Relaxed surfaces of RbY5Te14 (P21/m)

Miller indices refer to the conventional cell with roughly a = 4.2 Å, b = 21.8 Å, c = 14.2 Å, beta = 98.5°. A slab's termination, or an adsorbate's site, needn't be the most stable one. Unless it was free, the lattice is the bulk crystal's, which may come from another functional.

A (051) slab (10 Rb, 140 Te and 50 Y atoms), relaxed in r2SCAN+rVV10 with the first 42 atoms held:
200
Lattice="4.2487 0 0 -2.0255 73.4153 0 0 0 36.4165" pbc="T T F"
Te 0.889 11.784 15.988
Te 3.399 21.458 16.269
Te 1.032 6.686 16.422
Te 1.111 65.396 16.497
Te -0.81 50.699 16.673
Te 3.226 15.262 16.818
Te 1.078 29.794 16.832
Te -1.027 44.496 16.772
Te 1.1 0.606 16.855
Te 1.161 59.295 16.87
Rb 0.912 37.806 17.008
Te 1.155 55.296 17.634
Y -1.072 47.537 17.673
Te -0.758 70.402 17.677
Y 1.13 3.628 17.794
Y 3.203 18.373 17.773
Y 1.033 32.81 17.814
Y 1.138 62.4 17.845
Te 3.073 40.647 17.89
Te 1.116 25.791 18.082
Te 3.021 35.153 18.13
Te 3.412 11.48 18.287
Te 1.068 20.843 18.334
Te 3.359 5.986 18.526
Y 1.151 13.823 18.603
Y 3.229 28.261 18.643
Y 1.054 43.005 18.623
Y -0.98 57.649 18.571
Te 0.916 49.647 18.74
Y 1.23 72.512 18.744
Te -0.997 64.753 18.783
Rb 1.272 8.827 19.409
Te -1.003 60.754 19.546
Te 3.211 2.138 19.644
Te 1.106 16.839 19.584
Te 3.206 31.372 19.599
Te 1.084 46.027 19.561
Te 0.968 69.35 19.743
Te -0.952 54.653 19.92
Te 1.152 39.947 19.994
Te 3.033 25.175 20.147
Te 1.294 34.849 20.429
Te 0.461 66.024 7.328
Te 1.02 21.192 7.393
Te -1.251 51.955 7.702
Te 1.38 37.268 7.813
Te 1.005 3.071 8.533
Te 1.016 32.353 8.544
Te -1.064 47.079 8.499
Te 3.112 17.57 8.575
Te 1.028 61.427 8.6
Rb 0.773 10.789 8.947
Te 2.996 7.897 9.194
Te -0.871 43.45 9.347
Te 2.799 13.939 9.383
Te 0.79 28.678 9.359
Te -1.283 66.731 9.399
Y 3.142 20.455 9.48
Te 0.992 22.884 9.551
Te -0.875 72.787 9.596
Y 0.973 64.215 9.697
Y 0.937 5.778 9.771
Y 1.039 35.044 9.838
Y -1.016 49.713 9.804
Te 1.121 52.154 9.852
Te -0.972 37.555 9.985
Y 3.107 30.951 10.337
Y 3.156 1.737 10.37
Y 0.935 16.156 10.376
Y 1.103 45.7 10.365
Rb -1.063 55.162 10.449
Te 1.005 57.997 10.362
Y -1.104 60.349 10.536
Te 0.92 42.535 11.339
Te 1.035 19.258 11.411
Te 3.291 27.805 11.403
Te 3.118 4.6 11.568
Te 1.214 13.093 11.603
Te 3.146 33.782 11.554
Te 1.093 48.562 11.602
Te -1.128 63.241 11.578
Te 0.87 71.961 11.618
Te 0.579 66.713 11.747
Te 1.093 8.003 12.065
Te -1.156 51.941 12.132
Rb 3.013 24.228 12.308
Te 1.331 37.225 12.251
Te 1.045 1.919 12.772
Te 3.151 16.342 12.751
Te 1.019 31.012 12.768
Te -1.031 45.817 12.757
Te 1.059 60.641 12.946
Te 1.16 56.95 13.05
Te -0.97 41.861 13.466
Te 0.906 27.119 13.607
Y 3.126 19.336 13.75
Y 1.035 4.997 13.777
Te 3.171 12.395 13.822
Y 0.987 34.117 13.753
Y -1.039 48.982 13.841
Te 0.833 21.648 13.874
Y 1.036 63.658 13.851
Te -0.843 71.515 13.894
Te 3.216 7.589 14.148
Te -1.142 66.064 14.101
Y 3.205 0.432 14.442
Y 1.11 44.212 14.392
Y 1.058 14.791 14.497
Y 3.137 29.492 14.479
Te 2.978 36.27 14.607
Te 1.074 51.364 14.601
Y -1.03 58.985 14.567
Rb 1.2 68.847 15.134
Te 1.08 47.315 15.439
Te 3.198 3.437 15.492
Te 1.055 17.936 15.502
Te 3.157 32.558 15.481
Te -1.099 55.958 15.617
Te -1.031 62.11 15.572
Te 1.04 41.232 15.779
Te 3.131 26.41 15.908
Te 3.301 20.224 20.508
Te 1.144 5.401 20.637
Te 1.19 57.939 20.844
Te 1.257 64.091 20.8
Te 3.275 14.076 20.935
Te 1.129 28.698 20.914
Te -1.014 43.196 20.924
Te -0.922 72.734 20.978
Rb -1.042 51.202 21.282
Te 3.454 10.363 21.809
Y 1.188 61.064 21.849
Te -0.915 68.685 21.815
Y 3.295 17.142 21.937
Y 1.126 31.842 21.919
Y 1.073 2.421 22.025
Y -1.021 46.201 21.975
Te -1.032 39.044 22.268
Te 1.3 53.984 22.315
Te 1.35 24.985 22.542
Te 1.001 48.533 22.522
Te 3.262 34.238 22.594
Y 1.148 41.636 22.639
Y -0.878 56.391 22.565
Y 1.197 71.067 22.575
Y 1.197 12.516 22.663
Y 3.307 27.298 22.667
Te 1.278 19.514 22.81
Te 3.153 4.773 22.95
Te -1.002 63.098 23.367
Te -0.901 59.408 23.47
Te 1.165 15.621 23.648
Te 1.138 44.715 23.645
Te 3.215 0.817 23.66
Te 3.281 30.291 23.666
Rb 3.419 22.406 24.108
Te 0.852 9.408 24.166
Te 1.314 68.108 24.284
Te 1.091 38.63 24.351
Te -0.421 53.336 24.669
Te 0.97 33.54 24.814
Te -0.935 42.034 24.848
Te -0.712 48.088 24.799
Te 1.286 56.807 24.838
Te -0.935 71.486 24.815
Te 3.287 12.852 24.862
Te 3.141 18.828 25.014
Te 1.148 27.376 25.005
Te 1.264 4.098 25.078
Y 1.263 59.7 25.881
Y 1.249 30.477 26.04
Y -0.972 44.897 26.046
Rb 1.221 64.886 25.968
Y 1.081 0.934 26.052
Y 3.325 15.682 26.08
Te -0.847 62.051 26.054
Te 3.156 9.078 26.432
Y 1.145 11.59 26.578
Y 1.247 40.856 26.646
Te -0.962 67.895 26.565
Y 1.174 70.336 26.612
Y -0.815 55.834 26.72
Te 1.033 47.262 26.821
Te 1.192 23.749 26.866
Y 3.291 26.178 26.936
Te -0.615 32.695 27.033
Te 1.441 53.317 27.018
Te 3.055 3.184 27.07
Te 1.393 17.955 27.058
Te -0.813 38.737 27.223
Rb 1.41 35.845 27.469
Te 3.321 29.063 27.841
Te -0.87 58.621 27.816
Te 1.168 14.281 27.872
Te 1.179 43.562 27.884
Te 1.222 72.969 27.918
Te 0.804 9.365 28.603
Te 1.409 68.093 28.714
Te 1.163 25.442 29.023
Te -0.302 54.024 29.089

A (051) slab (10 Rb, 140 Te and 50 Y atoms), relaxed in r2SCAN+rVV10 with the first 42 atoms held:
200
Lattice="4.2487 0 0 -2.0255 73.4153 0 0 0 36.4165" pbc="T T F"
Te 0.889 11.784 15.988
Te 3.399 21.458 16.269
Te 1.032 6.686 16.422
Te 1.111 65.396 16.497
Te -0.81 50.699 16.673
Te 3.226 15.262 16.818
Te 1.078 29.794 16.832
Te -1.027 44.496 16.772
Te 1.1 0.606 16.855
Te 1.161 59.295 16.87
Rb 0.912 37.806 17.008
Te 1.155 55.296 17.634
Y -1.072 47.537 17.673
Te -0.758 70.402 17.677
Y 1.13 3.628 17.794
Y 3.203 18.373 17.773
Y 1.033 32.81 17.814
Y 1.138 62.4 17.845
Te 3.073 40.647 17.89
Te 1.116 25.791 18.082
Te 3.021 35.153 18.13
Te 3.412 11.48 18.287
Te 1.068 20.843 18.334
Te 3.359 5.986 18.526
Y 1.151 13.823 18.603
Y 3.229 28.261 18.643
Y 1.054 43.005 18.623
Y -0.98 57.649 18.571
Te 0.916 49.647 18.74
Y 1.23 72.512 18.744
Te -0.997 64.753 18.783
Rb 1.272 8.827 19.409
Te -1.003 60.754 19.546
Te 3.211 2.138 19.644
Te 1.106 16.839 19.584
Te 3.206 31.372 19.599
Te 1.084 46.027 19.561
Te 0.968 69.35 19.743
Te -0.952 54.653 19.92
Te 1.152 39.947 19.994
Te 3.033 25.175 20.147
Te 1.294 34.849 20.429
Te 0.47 66.041 7.326
Te 2.015 21.653 7.405
Te -1.259 51.935 7.685
Te 1.546 37.383 7.838
Te 1.008 3.087 8.538
Te 1.114 32.483 8.518
Te -1.058 47.065 8.505
Te 1.028 61.43 8.598
Te 3.265 17.806 8.784
Rb 0.794 10.807 8.987
Te 3.009 7.908 9.185
Te 0.987 28.793 9.205
Te 2.888 13.998 9.309
Te -0.88 43.435 9.349
Te -1.297 66.736 9.386
Te 2.054 23.459 9.486
Y -0.087 21.188 9.57
Te -0.874 72.789 9.6
Y 0.971 64.216 9.692
Y 0.944 5.802 9.773
Y 1.127 35.125 9.843
Y -1.013 49.702 9.798
Te 1.126 52.146 9.837
Te -0.858 37.663 9.979
Y 3.223 30.971 10.293
Y 3.157 1.751 10.37
Y 1.097 16.152 10.433
Y 1.1 45.694 10.361
Te 1.007 58 10.36
Rb -1.059 55.16 10.455
Y -1.103 60.351 10.536
Te 2.013 19.348 10.883
Te -0.706 27.845 11.222
Te 0.929 42.532 11.339
Te 3.225 33.827 11.527
Te 3.123 4.612 11.57
Te 1.319 13.158 11.565
Te 1.094 48.559 11.599
Te -1.128 63.247 11.574
Te 0.89 71.972 11.616
Te 0.575 66.731 11.717
Te 1.083 8.01 12.089
Te -1.163 51.94 12.121
Te 1.497 37.33 12.279
Te 1.101 31.043 12.741
Te 1.048 1.925 12.771
Te 3.302 16.408 12.753
Te -1.031 45.811 12.757
Te 0.924 21.415 12.905
Te 1.059 60.645 12.944
Te 1.163 56.956 13.047
Rb 3.129 24.27 13.074
Te 1.055 27.249 13.442
Te -0.971 41.857 13.465
Y 1.042 34.097 13.735
Y 1.038 5.002 13.778
Te 3.267 12.439 13.813
Y 3.149 19.388 13.815
Y -1.04 48.981 13.838
Y 1.038 63.663 13.851
Te -0.843 71.517 13.886
Te -1.125 66.064 14.088
Te 3.214 7.592 14.167
Y 3.206 0.436 14.439
Y 1.11 44.211 14.392
Y 1.138 14.814 14.522
Y 3.202 29.452 14.458
Te 3.004 36.29 14.548
Te 1.063 51.361 14.597
Y -1.029 58.986 14.565
Rb 1.207 68.847 15.134
Te 1.08 47.315 15.438
Te 3.199 3.439 15.494
Te 1.073 17.951 15.5
Te 3.197 32.601 15.481
Te -1.1 55.963 15.625
Te -1.031 62.111 15.571
Te 1.038 41.227 15.775
Te 3.117 26.483 16.022
Te 3.315 20.15 20.395
Te 1.146 5.407 20.642
Te 1.189 57.938 20.845
Te 1.258 64.086 20.792
Te 3.235 14.032 20.936
Te 1.111 28.682 20.916
Te -1.016 43.194 20.923
Te -0.922 72.733 20.979
Rb -1.049 51.201 21.283
Te -0.905 68.687 21.82
Te 3.428 10.343 21.869
Y 1.046 31.819 21.895
Y 1.187 61.062 21.851
Y 1.074 2.423 22.025
Y 3.231 17.182 21.958
Y -1.023 46.197 21.977
Te -1.03 39.041 22.249
Te 1.283 53.984 22.328
Te 1.001 48.531 22.531
Y 3.283 27.246 22.601
Te 3.165 34.195 22.603
Y 1.145 41.632 22.638
Y -0.88 56.386 22.566
Y 1.198 71.068 22.579
Y 1.142 12.537 22.682
Te 3.155 4.776 22.952
Te 1.129 19.385 22.975
Rb 3.303 22.364 23.342
Te -1.005 63.092 23.37
Te 1.26 25.218 23.511
Te -0.901 59.403 23.472
Te 1.136 44.708 23.645
Te 3.215 0.822 23.66
Te 1.082 15.59 23.675
Te 3.13 30.225 23.663
Te 0.687 9.304 24.137
Te 1.1 38.623 24.328
Te 1.321 68.108 24.296
Te -0.417 53.317 24.699
Te -0.939 42.022 24.847
Te -0.732 48.077 24.8
Te 1.286 56.801 24.842
Te -0.936 71.49 24.817
Te 3.207 12.806 24.89
Te 0.864 33.476 24.852
Te 1.255 4.102 25.078
Te 2.889 18.789 25.195
Te 0.171 27.286 25.533
Y 1.261 59.697 25.88
Y 1.087 30.481 25.984
Y -0.974 44.882 26.046
Rb 1.217 64.888 25.961
Y 1.083 0.94 26.055
Y 3.21 15.663 26.123
Te -0.849 62.048 26.057
Te 3.042 8.97 26.437
Y 1.057 11.509 26.574
Y 1.24 40.832 26.643
Te -0.968 67.902 26.579
Y 1.171 70.347 26.618
Y -0.813 55.832 26.725
Y 2.271 25.446 26.846
Te 1.032 47.26 26.816
Te 0.13 23.175 26.93
Te 1.455 53.312 27.03
Te 3.063 3.199 27.068
Te -0.705 32.635 27.108
Te 1.197 17.84 27.212
Te -0.825 38.725 27.231
Rb 1.39 35.826 27.429
Te 3.167 28.827 27.632
Te -0.87 58.618 27.819
Te 1.07 14.15 27.899
Te 1.176 43.547 27.878
Te 1.217 72.984 27.911
Te 0.638 9.251 28.579
Te 1.417 68.113 28.731
Te 0.168 24.98 29.012
Te -0.312 54.008 29.091

A (140) slab (8 Rb, 112 Te and 40 Y atoms), relaxed in r2SCAN+rVV10 with the first 56 atoms held:
160
Lattice="14.1792 0 0 2.5225 27.5092 0 0 0 29.1981" pbc="T T F"
Y 14.932 22.192 12.218
Te 10.387 2.718 12.274
Y 5.07 24.892 12.405
Te 15.459 19.174 12.64
Te 3.896 21.965 12.582
Rb 8.161 10.898 12.716
Y 14.091 16.325 12.874
Te 12.922 26.858 12.899
Te 5.672 8.352 12.973
Y 4.502 18.885 12.998
Te 3.134 16.036 13.232
Rb 10.432 24.312 13.156
Te 14.697 13.245 13.29
Y 13.524 10.318 13.467
Te 5.684 4.983 13.597
Y 3.661 13.018 13.654
Te 5.424 2.116 13.785
Te 14.067 7.18 13.917
Te 2.469 10.013 13.862
Te 11.648 18.532 13.863
Te 12.291 21.349 13.954
Te 7.571 26.478 13.978
Y 12.83 4.235 14.158
Y 3.03 6.886 14.229
Te 11.277 15.42 14.369
Te 7.181 23.321 14.441
Te 1.873 3.962 14.529
Te 11.023 12.242 14.603
Te 6.94 20.402 14.595
Te 13.568 1.172 14.669
Te 10.782 9.322 14.758
Te 6.685 17.223 14.829
Y 2.61 0.899 15.04
Y 14.932 25.757 14.97
Te 10.392 6.165 15.22
Te 5.672 11.294 15.244
Te 6.315 14.111 15.335
Te 15.494 22.63 15.336
Te 3.896 25.463 15.281
Te 10.016 3.018 15.413
Y 14.302 19.625 15.545
Te 9.756 0.151 15.601
Y 4.439 22.325 15.731
Te 3.266 19.398 15.908
Rb 7.53 8.331 16.042
Te 14.829 16.607 15.966
Y 13.461 13.758 16.2
Te 12.291 24.291 16.225
Te 5.041 5.785 16.299
Y 3.871 16.318 16.324
Rb 9.802 21.746 16.482
Te 14.067 10.678 16.616
Te 2.504 13.469 16.558
Y 12.893 7.751 16.793
Te 5.054 2.416 16.924
Y 3.03 10.451 16.98
Te 14.718 6.241 7.826
Te 12.467 17.768 7.97
Te 12.1 14.96 8.316
Te 7.705 22.321 8.345
Te 2.496 2.896 8.46
Te 11.961 11.625 8.544
Te 13.975 0.199 8.595
Y 13.663 3.48 8.583
Y 3.369 5.753 8.618
Te 7.365 19.334 8.645
Te 11.48 8.125 8.803
Rb 8.526 13.073 8.754
Te 5.821 7.522 8.926
Te 6.856 16.312 8.902
Te 11.103 5.327 9.033
Te 5.614 10.308 9.057
Te 1.995 21.748 9.129
Te 4.649 24.575 9.222
Y 15.851 24.775 9.29
Y 2.917 0.029 9.375
Te 11.001 2.024 9.543
Rb 11.038 26.954 9.544
Y 14.816 18.956 9.731
Y 5.057 21.411 9.812
Te 15.361 15.879 10.004
Te 3.775 18.593 9.951
Te 5.567 1.525 10.133
Te 5.798 4.376 10.172
Y 14.2 13.032 10.301
Te 12.527 21.035 10.304
Te 13.054 23.966 10.301
Te 3.141 12.634 10.507
Y 4.225 15.586 10.48
Te 14.714 9.825 10.601
Y 13.53 6.873 10.749
Te 11.931 18.175 10.934
Te 7.776 25.899 10.875
Y 3.59 9.445 11.016
Te 7.667 22.914 11.074
Te 11.561 14.983 11.153
Te 2.442 6.507 11.283
Te 11.359 11.909 11.251
Te 14.21 3.737 11.442
Te 7.35 19.761 11.482
Y 12.97 0.84 11.638
Te 10.966 8.721 11.554
Y 3.26 3.392 11.748
Te 6.3 13.776 11.834
Te 7.008 16.575 11.802
Te 1.922 0.532 12.059
Te 16.165 25.208 12.164
Te 10.627 5.655 12.253
Te 7.336 26.988 16.945
Te 1.798 7.435 17.034
Te 13.518 4.602 17.139
Te 10.955 16.068 17.396
Te 11.663 18.867 17.364
Y 12.18 1.742 17.45
Y 2.47 4.294 17.561
Te 6.996 23.922 17.644
Te 10.613 12.882 17.716
Te 1.231 1.397 17.756
Te 6.604 20.734 17.947
Te 15.521 26.136 17.915
Te 6.402 17.66 18.045
Te 10.296 9.729 18.125
Y 14.373 23.198 18.182
Te 10.187 6.744 18.324
Te 6.032 14.469 18.264
Y 4.433 25.77 18.449
Te 3.249 22.818 18.597
Y 13.738 17.057 18.718
Te 14.822 20.01 18.691
Te 4.909 8.678 18.897
Te 5.436 11.608 18.894
Y 3.763 19.611 18.897
Te 9.642 0.758 19.026
Te 9.874 3.609 19.065
Te 14.188 14.05 19.247
Te 2.602 16.764 19.194
Y 12.906 11.232 19.387
Y 3.146 13.687 19.467
Te 4.439 3.11 19.655
Rb 6.925 5.689 19.654
Y 12.524 5.105 19.823
Y 2.112 7.868 19.908
Te 13.314 8.068 19.976
Te 1.789 10.895 20.069
Te 12.349 22.335 20.141
Te 6.86 27.316 20.165
Te 11.107 16.332 20.296
Te 12.142 25.121 20.272
Rb 9.437 19.57 20.444
Te 6.483 24.518 20.395
Y 1.778 1.654 20.616
Te 1.465 4.934 20.603
Te 10.598 13.309 20.553
Y 14.594 26.89 20.58
Te 12.944 2.238 20.738
Te 6.002 21.019 20.654
Te 10.258 10.322 20.853
Te 5.863 17.683 20.882
Te 5.496 14.876 21.228
Te 3.245 26.402 21.372

A (14-1) slab (8 Rb, 112 Te and 40 Y atoms), relaxed in r2SCAN+rVV10 with the first 64 atoms held:
160
Lattice="14.1851 0 0 -2.5688 27.505 0 0 0 30.0901" pbc="T T F"
Te -1.049 12.768 12.395
Te 10.554 15.581 12.366
Te 1.9 20.642 12.501
Y 0.139 9.803 12.552
Te 8.872 1.131 12.695
Y 10.004 12.494 12.75
Te 11.196 9.517 12.993
Te 2.102 14.638 13.014
Te 2.228 17.526 13.012
Te -0.367 6.725 13.053
Y 1.012 3.858 13.311
Rb 4.601 12.077 13.29
Y 10.605 6.403 13.454
Rb 4.446 25.688 13.474
Te 11.983 3.536 13.712
Te 0.42 0.744 13.772
Te 6.819 20.24 13.752
Te 6.945 23.128 13.75
Y -0.957 25.272 14.014
Te 2.744 9.129 14.07
Y 11.477 0.458 14.212
Te 7.147 17.124 14.264
Te -1.506 22.185 14.398
Te 10.096 24.997 14.37
Te 7.534 13.958 14.482
Te 3.513 5.833 14.601
Te 7.869 11.047 14.626
Y -0.273 19.275 14.595
Te 3.827 2.971 14.783
Y 9.55 21.832 14.787
Te 10.699 18.969 15.008
Te 1.514 27.318 14.991
Te 8.176 7.882 15.1
Te -1.009 16.232 15.082
Te 8.431 4.724 15.307
Y 0.139 13.369 15.303
Te 8.746 1.863 15.489
Y 9.963 15.925 15.495
Te 1.821 24.153 15.464
Te 2.156 21.243 15.608
Te -0.407 10.203 15.72
Te 11.196 13.015 15.692
Te 2.543 18.076 15.826
Y 0.781 7.238 15.878
Te 6.945 26.071 16.02
Y 10.646 9.929 16.076
Te 11.838 6.952 16.319
Te 2.744 12.072 16.34
Te 2.87 14.961 16.338
Te 0.275 4.16 16.378
Y 1.654 1.293 16.636
Rb 5.243 9.512 16.616
Y 11.247 3.838 16.78
Rb 5.089 23.123 16.8
Te 12.625 0.971 17.037
Te 7.461 17.675 17.078
Te 7.587 20.563 17.076
Te -1.506 25.684 17.097
Y -0.315 22.706 17.34
Te 3.387 6.564 17.395
Y 9.55 25.397 17.538
Te 7.789 14.559 17.589
Te -0.864 19.62 17.724
Te 10.739 22.432 17.695
Te 1.8 4.886 7.912
Te 2.032 11.88 8.012
Te 2.496 7.521 8.092
Te 12.121 21.4 8.312
Te 0.36 26.512 8.691
Te 3.106 2.13 8.796
Te 9.798 17.929 8.869
Te 12.684 15.305 9.013
Y -1.315 18.521 8.961
Y 9.354 20.818 9.124
Te 8.216 3.689 9.318
Te 1.233 23.838 9.405
Te 10.574 12.097 9.486
Y -0.584 12.343 9.491
Te 1.312 17.253 9.474
Rb 6.539 0.49 9.599
Te 13.234 9.309 9.638
Te 1.521 20.071 9.562
Rb 4.067 14.725 9.729
Y 9.493 14.973 9.749
Te 6.976 22.568 9.737
Te 7.368 26.037 10.008
Y 0.282 6.407 10.129
Te 11.306 6.169 10.286
Y 10.184 9.043 10.308
Te 13.863 3.174 10.504
Te 11.983 0.397 10.744
Te 2.285 11.562 10.713
Y 1.069 0.391 10.777
Te 7.449 10.305 10.79
Te 6.699 19.866 10.808
Te 7.314 13.174 10.924
Y 10.731 3.216 10.995
Te 2.79 8.306 11.118
Te 6.997 16.538 11.145
Te -2.208 24.819 11.108
Y -0.869 21.961 11.221
Te 3.121 5.455 11.457
Te 3.541 2.431 11.621
Y 9.002 24.225 11.626
Te 10.243 21.446 11.84
Te -1.651 18.777 11.857
Te 7.996 4.463 11.967
Te 7.892 7.366 11.967
Y -0.475 15.933 11.971
Te 1.227 26.87 12.105
Y 9.3 18.433 12.217
Te 1.561 23.896 12.253
Te 8.129 11.305 17.837
Y 0.39 16.767 17.873
Te 8.463 8.33 17.985
Te 4.367 0.33 18.123
Te 4.262 3.233 18.124
Y 10.165 19.267 18.119
Te 11.341 16.424 18.233
Te -0.554 13.754 18.25
Te 8.718 5.265 18.469
Y 0.688 10.976 18.464
Te 9.138 2.24 18.633
Y 10.558 13.24 18.869
Te 2.693 18.663 18.945
Te 11.898 10.382 18.982
Te 6.9 26.894 18.972
Y 1.528 4.48 19.095
Te 2.375 22.027 19.166
Te 0.275 7.298 19.346
Y 11.19 7.304 19.313
Te 2.99 15.335 19.282
Te 2.241 24.896 19.3
Te 7.405 23.638 19.377
Te 12.581 4.522 19.586
Te 0.952 1.526 19.804
Y -0.494 26.158 19.782
Y 11.976 1.289 19.961
Te 2.322 9.164 20.082
Y 0.197 20.227 20.341
Te 2.714 12.632 20.353
Rb 5.623 20.475 20.361
Rb 5.719 7.206 20.491
Te 8.169 15.13 20.528
Te 10.641 25.891 20.453
Te 8.378 17.947 20.616
Y 10.273 22.858 20.599
Te -0.884 23.104 20.604
Te 8.457 11.363 20.685
Te 4.042 4.007 20.772
Y 0.336 14.382 20.966
Y 11.005 16.679 21.13
Te 11.19 19.896 21.077
Te -0.108 17.271 21.221
Te 9.152 5.566 21.294
Te 9.33 8.689 21.399
Te 11.753 13.801 21.778
Te 9.762 0.175 21.998
Te 7.657 23.321 22.078
Te 10.459 2.81 22.178

A (010) slab (2 Rb, 28 Te and 10 Y atoms), relaxed in r2SCAN+rVV10 with the first 27 atoms held:
40
Lattice="4.2487 0 0 -2.1046 14.0221 0 0 0 38.0369" pbc="T T F"
Te 3.211 1.234 12.376
Te 1.032 4.622 12.384
Y 1.151 12.084 12.418
Te 0.889 9.361 14.311
Y 1.059 2.161 14.56
Te -1.023 12.928 14.55
Te 3.173 4.686 14.757
Te -1.028 9.336 16.466
Te 3.167 1.094 16.673
Y 1.085 11.861 16.663
Te 1.255 4.661 16.912
Y 0.993 1.938 18.804
Te 1.113 9.4 18.839
Te -1.067 12.789 18.847
Te 2.981 4.269 19.198
Te 3.149 1.056 21.056
Rb 0.872 6.47 21.056
Te -1.215 9.445 21.056
Y 1.014 11.914 21.056
Te 2.981 4.269 22.914
Y 0.993 1.938 23.308
Te 1.113 9.4 23.273
Te -1.067 12.789 23.265
Te 1.255 4.661 25.2
Te 3.167 1.094 25.439
Y 1.085 11.861 25.449
Te -1.028 9.336 25.646
Te 0.835 3.662 7.93
Te 3.319 4.347 10.046
Rb 1.286 7.478 10.111
Te -1.025 12.915 10.181
Y 1.11 1.885 10.42
Te -0.818 9.726 11.98
Te 2.996 4.602 27.406
Te -1.008 12.996 27.359
Y 1.031 2.076 27.591
Te 0.78 9.573 27.957
Y 1.182 12.412 29.388
Te 3.182 1.361 29.745
Te -0.836 10.301 30.288

A (10-1) slab (6 Rb, 84 Te and 30 Y atoms), relaxed in r2SCAN+rVV10 with the first 48 atoms held:
120
Lattice="14.1851 0 0 0 21.7784 0 0 0 29.1555" pbc="T T F"
Te 9.716 0.854 12.15
Te 9.716 10.035 12.15
Te 10.156 14.475 12.276
Te 10.156 18.192 12.276
Te 4.671 3.586 12.679
Te 4.671 7.303 12.679
Te 5.111 11.743 12.806
Te 5.111 20.924 12.806
Te 5.032 16.334 13.007
Te 1.56 1.061 13.343
Te 1.52 5.445 13.331
Te 1.56 9.828 13.343
Te 1.705 14.125 13.365
Te 1.705 18.543 13.365
Y 12.573 5.445 13.779
Y 12.531 1.051 13.857
Y 12.531 9.838 13.857
Y 12.761 14.082 13.889
Y 12.761 18.585 13.889
Te 10.03 12.19 14.042
Te 10.03 20.478 14.042
Te 10.103 3.228 14.257
Te 10.103 7.661 14.257
Rb 7.17 5.445 14.462
Rb 8.3 16.334 14.694
Te 5.367 14.117 14.899
Te 5.367 18.551 14.899
Te 5.439 1.3 15.114
Te 5.439 9.589 15.114
Y 2.708 3.193 15.266
Y 2.708 7.696 15.266
Y 2.938 11.94 15.298
Y 2.938 20.727 15.298
Y 2.896 16.334 15.376
Te 13.765 3.235 15.79
Te 13.765 7.654 15.79
Te 13.91 11.951 15.813
Te 13.95 16.334 15.825
Te 13.91 20.717 15.813
Te 10.437 5.445 16.149
Te 10.358 0.854 16.35
Te 10.358 10.035 16.35
Te 10.799 14.475 16.476
Te 10.799 18.192 16.476
Te 5.313 3.586 16.879
Te 5.313 7.303 16.879
Te 5.754 11.743 17.006
Te 5.754 20.924 17.006
Te 10.727 0.762 7.353
Te 10.727 10.127 7.353
Te 10.407 14.513 7.75
Te 10.407 18.155 7.75
Te 4.228 16.334 8.743
Te 1.04 1.025 9.112
Te 1.404 5.445 9.137
Te 1.04 9.865 9.112
Te 9.906 12.136 9.112
Te 1.04 14.12 9.076
Te 1.04 18.547 9.076
Te 9.906 20.532 9.112
Te 10.172 3.31 9.263
Te 10.172 7.579 9.263
Y 12.587 5.445 9.743
Rb 6.587 5.445 9.806
Rb 7.812 16.334 9.832
Y 12.277 1.051 9.914
Y 12.277 9.839 9.914
Y 12.399 14.097 9.933
Y 12.399 18.571 9.933
Te 4.735 14.096 10.468
Te 4.735 18.571 10.468
Te 4.861 1.376 10.96
Te 4.861 9.513 10.96
Y 2.177 12.063 11.039
Y 2.199 16.334 11.029
Y 2.177 20.605 11.039
Y 2.01 3.12 11.088
Y 2.01 7.769 11.088
Te 9.946 5.445 11.322
Te 13.217 3.267 11.73
Te 13.217 7.623 11.73
Te 13.336 16.334 11.739
Te 13.322 11.953 11.769
Te 13.322 20.715 11.769
Te 2.147 1.064 17.387
Te 2.133 5.445 17.416
Te 2.147 9.825 17.387
Te 2.252 14.156 17.425
Te 2.252 18.512 17.425
Te 5.523 16.334 17.833
Y 13.293 1.174 18.117
Y 13.271 5.445 18.126
Y 13.293 9.716 18.117
Y 13.46 14.01 18.067
Y 13.46 18.658 18.067
Te 10.609 12.265 18.196
Te 10.609 20.402 18.196
Te 10.735 3.207 18.687
Te 10.735 7.682 18.687
Y 3.071 3.207 19.222
Y 3.071 7.682 19.222
Y 3.193 11.94 19.242
Y 3.193 20.728 19.242
Rb 7.657 5.445 19.323
Rb 8.883 16.334 19.349
Y 2.883 16.334 19.412
Te 5.298 14.199 19.892
Te 5.298 18.468 19.892
Te 5.563 1.247 20.043
Te 5.563 9.642 20.043
Te 0.245 11.914 20.043
Te 14.066 16.334 20.019
Te 0.245 20.754 20.043
Te 0.245 3.231 20.08
Te 0.245 7.658 20.08
Te 11.241 5.445 20.412
Te 5.062 3.624 21.405
Te 5.062 7.265 21.405
Te 4.742 11.651 21.802
Te 4.742 21.017 21.802
